Relaxed structures from a DFT study of CH2CHOH adsorbed on Cu(111)

They can include metastable forms and reference structures, such as a clean host or a free molecule. Learned potentials proposed many of the starting structures, and made any amorphous part.

A slab (C2Cu64H4O), relaxed in rev-vdW-DF2 with the first 32 atoms held:
71
Lattice="10.2041 0 0 -5.102 8.837 0 0 0 25" pbc="T T F"
Cu 1.276 0.736 6
Cu 3.826 0.736 6
Cu 6.378 0.736 6
Cu 8.929 0.736 6
Cu 0 2.946 6
Cu 2.551 2.946 6
Cu 5.102 2.946 6
Cu 7.653 2.946 6
Cu -1.276 5.155 6
Cu 1.275 5.155 6
Cu 3.826 5.155 6
Cu 6.378 5.155 6
Cu -2.551 7.364 6
Cu 0 7.364 6
Cu 2.551 7.364 6
Cu 5.102 7.364 6
Cu 0 0 8.083
Cu 2.551 0 8.083
Cu 5.102 0 8.083
Cu 7.653 0 8.083
Cu -1.276 2.209 8.083
Cu 1.275 2.209 8.083
Cu 3.826 2.209 8.083
Cu 6.378 2.209 8.083
Cu -2.551 4.418 8.083
Cu 0 4.418 8.083
Cu 2.551 4.418 8.083
Cu 5.102 4.418 8.083
Cu -3.827 6.628 8.083
Cu -1.276 6.628 8.083
Cu 1.276 6.628 8.083
Cu 3.826 6.628 8.083
Cu -0.035 1.492 10.147
Cu 2.517 1.492 10.143
Cu 7.62 1.492 10.14
Cu -1.309 3.704 10.141
Cu 1.241 3.705 10.139
Cu -2.584 5.91 10.142
Cu -0.034 5.912 10.145
Cu 2.515 5.911 10.142
Cu 5.067 5.911 10.143
Cu -3.861 8.119 10.15
Cu -1.308 8.118 10.143
Cu 1.24 8.115 10.138
Cu 3.791 8.119 10.147
Cu 5.067 1.513 10.175
Cu 3.809 3.693 10.177
Cu 6.324 3.691 10.183
Cu 3.775 0.745 12.183
Cu 6.352 0.739 12.179
Cu 1.229 0.757 12.211
Cu 8.889 0.755 12.21
Cu -0.038 2.97 12.208
Cu 2.486 2.966 12.182
Cu 7.638 2.964 12.185
Cu -1.315 5.181 12.203
Cu 1.232 5.18 12.205
Cu 3.777 5.202 12.189
Cu 6.337 5.196 12.187
Cu -2.592 7.387 12.212
Cu -0.041 7.386 12.209
Cu 2.508 7.388 12.217
Cu 5.059 7.392 12.214
Cu 5.048 2.966 12.388
H 4.622 1.583 14.748
C 4.684 2.669 14.65
H 3.754 3.232 14.731
H 7.035 1.802 14.83
C 5.86 3.324 14.88
O 7.07 2.76 15.046
H 5.909 4.412 14.98

A slab (C2Cu64H4O), relaxed in rev-vdW-DF2 with the first 32 atoms held:
71
Lattice="10.2041 0 0 -5.102 8.837 0 0 0 25" pbc="T T F"
Cu 1.276 0.736 6
Cu 3.826 0.736 6
Cu 6.378 0.736 6
Cu 8.929 0.736 6
Cu 0 2.946 6
Cu 2.551 2.946 6
Cu 5.102 2.946 6
Cu 7.653 2.946 6
Cu -1.276 5.155 6
Cu 1.275 5.155 6
Cu 3.826 5.155 6
Cu 6.378 5.155 6
Cu -2.551 7.364 6
Cu 0 7.364 6
Cu 2.551 7.364 6
Cu 5.102 7.364 6
Cu 0 0 8.083
Cu 2.551 0 8.083
Cu 5.102 0 8.083
Cu 7.653 0 8.083
Cu -1.276 2.209 8.083
Cu 1.275 2.209 8.083
Cu 3.826 2.209 8.083
Cu 6.378 2.209 8.083
Cu -2.551 4.418 8.083
Cu 0 4.418 8.083
Cu 2.551 4.418 8.083
Cu 5.102 4.418 8.083
Cu -3.827 6.628 8.083
Cu -1.276 6.628 8.083
Cu 1.276 6.628 8.083
Cu 3.826 6.628 8.083
Cu -0.033 1.492 10.142
Cu 2.521 1.492 10.143
Cu 5.069 1.491 10.145
Cu 7.615 1.492 10.137
Cu -1.31 3.7 10.147
Cu 3.795 3.698 10.142
Cu 6.343 3.699 10.143
Cu -2.584 5.909 10.141
Cu -0.034 5.91 10.148
Cu 2.517 5.91 10.143
Cu -1.309 8.12 10.142
Cu 1.241 8.121 10.142
Cu 1.241 3.7 10.15
Cu 5.068 5.928 10.176
Cu -3.88 8.11 10.183
Cu 3.809 8.109 10.175
Cu 1.243 0.785 12.183
Cu 3.791 0.758 12.203
Cu 6.336 0.76 12.207
Cu 8.877 0.784 12.18
Cu -0.045 2.973 12.214
Cu 2.511 2.971 12.211
Cu 5.062 2.965 12.208
Cu 7.612 2.966 12.216
Cu -1.313 5.174 12.212
Cu 1.228 5.176 12.212
Cu 3.772 5.158 12.182
Cu 6.353 5.158 12.188
Cu -2.575 7.378 12.187
Cu -0.041 7.387 12.212
Cu 2.49 7.384 12.185
Cu 5.052 7.375 12.384
C 4.596 7.221 14.643
H 4.592 6.134 14.725
H 3.637 7.734 14.744
H -0.023 0.841 14.819
C -4.435 7.883 14.866
O 0.815 0.374 15.03
H -3.48 7.359 14.965

A slab (C2Cu64H4O), relaxed in rev-vdW-DF2 with the first 32 atoms held:
71
Lattice="10.2041 0 0 -5.102 8.837 0 0 0 25" pbc="T T F"
Cu 1.276 0.736 6
Cu 3.826 0.736 6
Cu 6.378 0.736 6
Cu 8.929 0.736 6
Cu 0 2.946 6
Cu 2.551 2.946 6
Cu 5.102 2.946 6
Cu 7.653 2.946 6
Cu -1.276 5.155 6
Cu 1.275 5.155 6
Cu 3.826 5.155 6
Cu 6.378 5.155 6
Cu -2.551 7.364 6
Cu 0 7.364 6
Cu 2.551 7.364 6
Cu 5.102 7.364 6
Cu 0 0 8.083
Cu 2.551 0 8.083
Cu 5.102 0 8.083
Cu 7.653 0 8.083
Cu -1.276 2.209 8.083
Cu 1.275 2.209 8.083
Cu 3.826 2.209 8.083
Cu 6.378 2.209 8.083
Cu -2.551 4.418 8.083
Cu 0 4.418 8.083
Cu 2.551 4.418 8.083
Cu 5.102 4.418 8.083
Cu -3.827 6.628 8.083
Cu -1.276 6.628 8.083
Cu 1.276 6.628 8.083
Cu 3.826 6.628 8.083
Cu -0.033 1.492 10.146
Cu 2.515 1.492 10.141
Cu 5.068 1.492 10.146
Cu 7.623 1.494 10.142
Cu -1.306 3.7 10.141
Cu 1.241 3.701 10.142
Cu 3.791 3.702 10.147
Cu -2.585 5.912 10.145
Cu 2.519 5.91 10.138
Cu 5.068 5.913 10.148
Cu -3.862 8.124 10.142
Cu 3.796 8.123 10.136
Cu 6.344 3.702 10.151
Cu -0.035 5.93 10.174
Cu -1.292 8.109 10.18
Cu 1.223 8.112 10.181
Cu 1.232 0.762 12.209
Cu 3.776 0.776 12.187
Cu 6.349 0.785 12.183
Cu 8.892 0.759 12.208
Cu -0.039 2.967 12.208
Cu 2.508 2.97 12.212
Cu 5.057 2.978 12.208
Cu 7.615 2.973 12.21
Cu -1.332 5.163 12.182
Cu 1.248 5.166 12.184
Cu 3.789 5.178 12.211
Cu 6.331 5.179 12.213
Cu -2.618 7.386 12.19
Cu 2.539 7.384 12.179
Cu 5.059 7.391 12.216
Cu -0.045 7.376 12.384
C 0.041 6.926 14.644
H 0.952 6.331 14.743
H -0.91 6.401 14.732
H 1.966 8.533 14.8
C 0.061 8.273 14.864
H 4.245 0.022 14.967
O 6.257 0.205 15.018

A slab (C2Cu64H4O), relaxed in rev-vdW-DF2 with the first 32 atoms held:
71
Lattice="10.2041 0 0 -5.102 8.837 0 0 0 25" pbc="T T F"
Cu 1.276 0.736 6
Cu 3.826 0.736 6
Cu 6.378 0.736 6
Cu 8.929 0.736 6
Cu 0 2.946 6
Cu 2.551 2.946 6
Cu 5.102 2.946 6
Cu 7.653 2.946 6
Cu -1.276 5.155 6
Cu 1.275 5.155 6
Cu 3.826 5.155 6
Cu 6.378 5.155 6
Cu -2.551 7.364 6
Cu 0 7.364 6
Cu 2.551 7.364 6
Cu 5.102 7.364 6
Cu 0 0 8.083
Cu 2.551 0 8.083
Cu 5.102 0 8.083
Cu 7.653 0 8.083
Cu -1.276 2.209 8.083
Cu 1.275 2.209 8.083
Cu 3.826 2.209 8.083
Cu 6.378 2.209 8.083
Cu -2.551 4.418 8.083
Cu 0 4.418 8.083
Cu 2.551 4.418 8.083
Cu 5.102 4.418 8.083
Cu -3.827 6.628 8.083
Cu -1.276 6.628 8.083
Cu 1.276 6.628 8.083
Cu 3.826 6.628 8.083
Cu 2.518 1.493 10.145
Cu 5.069 1.493 10.147
Cu 7.62 1.491 10.143
Cu 3.795 3.704 10.14
Cu 6.345 3.706 10.139
Cu -2.586 5.91 10.142
Cu -0.034 5.913 10.138
Cu 2.522 5.913 10.138
Cu 5.069 5.912 10.146
Cu -3.861 8.118 10.141
Cu -1.309 8.119 10.147
Cu 3.795 8.117 10.143
Cu -0.036 1.513 10.177
Cu -1.292 3.693 10.175
Cu 1.224 3.692 10.18
Cu 1.242 8.12 10.151
Cu 1.243 0.745 12.186
Cu 8.874 0.74 12.188
Cu 3.791 0.755 12.205
Cu 6.334 0.758 12.212
Cu 2.539 2.969 12.183
Cu 5.066 2.972 12.208
Cu 7.59 2.965 12.182
Cu -1.318 5.198 12.185
Cu 1.244 5.205 12.178
Cu 3.787 5.183 12.206
Cu 6.336 5.181 12.205
Cu -2.592 7.388 12.212
Cu -0.041 7.392 12.214
Cu 2.511 7.387 12.218
Cu 5.062 7.387 12.21
Cu -0.051 2.971 12.382
C -0.391 3.234 14.644
H -1.302 2.641 14.73
H -0.486 4.316 14.75
H 1.936 4.17 14.808
C 0.806 2.614 14.863
H 0.89 1.528 14.96
O 2 3.213 15.022
